Relaxed crystal structures

Ag2CdI4 (I-42m), relaxed in HSEsol:
{"group": "I-42m", "cell": {"a": 6.449, "c": 12.556}, "sites": [["Ag", "4d", 0, 0.5, 0.25], ["Cd", "2a", 0, 0, 0], ["I", "8i", 0.2421, 0.2421, 0.3809]]}

CdI2 (P63mc), relaxed in HSEsol:
{"group": "P6_3mc", "cell": {"a": 4.229, "c": 14.084}, "sites": [["Cd", "2b", "1/3", "2/3", 0], ["I", "2a", 0, 0, 0.1199], ["I", "2b", "1/3", "2/3", 0.3801]]}

Ag2ZnI4 (I-42m), relaxed in HSEsol:
{"group": "I-42m", "cell": {"a": 6.44, "c": 12.032}, "sites": [["Ag", "4d", 0, 0.5, 0.25], ["Zn", "2a", 0, 0, 0], ["I", "8i", 0.2565, 0.2565, 0.3861]]}

Li3AgI4 (P-43m), relaxed in HSEsol:
{"group": "P-43m", "cell": {"a": 6.364}, "sites": [["Ag", "1a", 0, 0, 0], ["Li", "3c", 0, 0.5, 0.5], ["I", "4e", 0.2549, 0.2549, 0.2549]]}

Cs3AgI4 (I-43m), relaxed in HSEsol:
{"group": "I-43m", "cell": {"a": 8.971}, "sites": [["Ag", "2a", 0, 0, 0], ["Cs", "6b", 0, 0.5, 0.5], ["I", "8c", 0.1852, 0.1852, 0.1852]]}

Li4AgI5 (I-4), relaxed in HSEsol:
{"group": "I-4", "cell": {"a": 10.046, "c": 6.356}, "sites": [["Ag", "2a", 0, 0, 0], ["Li", "8g", 0.199, 0.4002, -0.0013], ["I", "8g", 0.1022, 0.2045, 0.2563], ["I", "2d", 0, 0.5, 0.75]]}

AgI (P63mc), relaxed in HSEsol:
{"group": "P6_3mc", "cell": {"a": 4.593, "c": 7.489}, "sites": [["Ag", "2b", "1/3", "2/3", 0], ["I", "2b", "1/3", "2/3", 0.3752]]}

Cs2CdI4 (I-42m), relaxed in HSEsol:
{"group": "I-42m", "cell": {"a": 8.912, "c": 8.659}, "sites": [["Cd", "2a", 0, 0, 0], ["Cs", "4c", 0, 0.5, 0], ["I", "8i", 0.1729, 0.1729, 0.2017]]}

Li2CdI4 (I-42m), relaxed in HSEsol:
{"group": "I-42m", "cell": {"a": 6.391, "c": 12.423}, "sites": [["Li", "4d", 0, 0.5, 0.25], ["Cd", "2a", 0, 0, 0], ["I", "8i", 0.244, 0.244, 0.3756]]}

Li4AgI5 (R3m), relaxed in HSEsol:
{"group": "R3m", "cell": {"a": 4.521, "c": 54.724}, "sites": [["Ag", "3a", 0, 0, 0], ["Li", "3a", 0, 0, 0.466], ["Li", "3a", 0, 0, 0.5977], ["Li", "3a", 0, 0, 0.733], ["Li", "3a", 0, 0, 0.8653], ["I", "3a", 0, 0, 0.0511], ["I", "3a", 0, 0, 0.5161], ["I", "3a", 0, 0, 0.6479], ["I", "3a", 0, 0, 0.7833], ["I", "3a", 0, 0, 0.9154]]}

Li4AgI5 (I4/m), relaxed in HSEsol:
{"group": "I4/m", "cell": {"a": 9.413, "c": 5.938}, "sites": [["Ag", "2a", 0, 0, 0], ["Li", "8h", 0.1994, 0.3974, 0], ["I", "2b", 0, 0, 0.5], ["I", "8h", 0.3039, 0.103, 0]]}
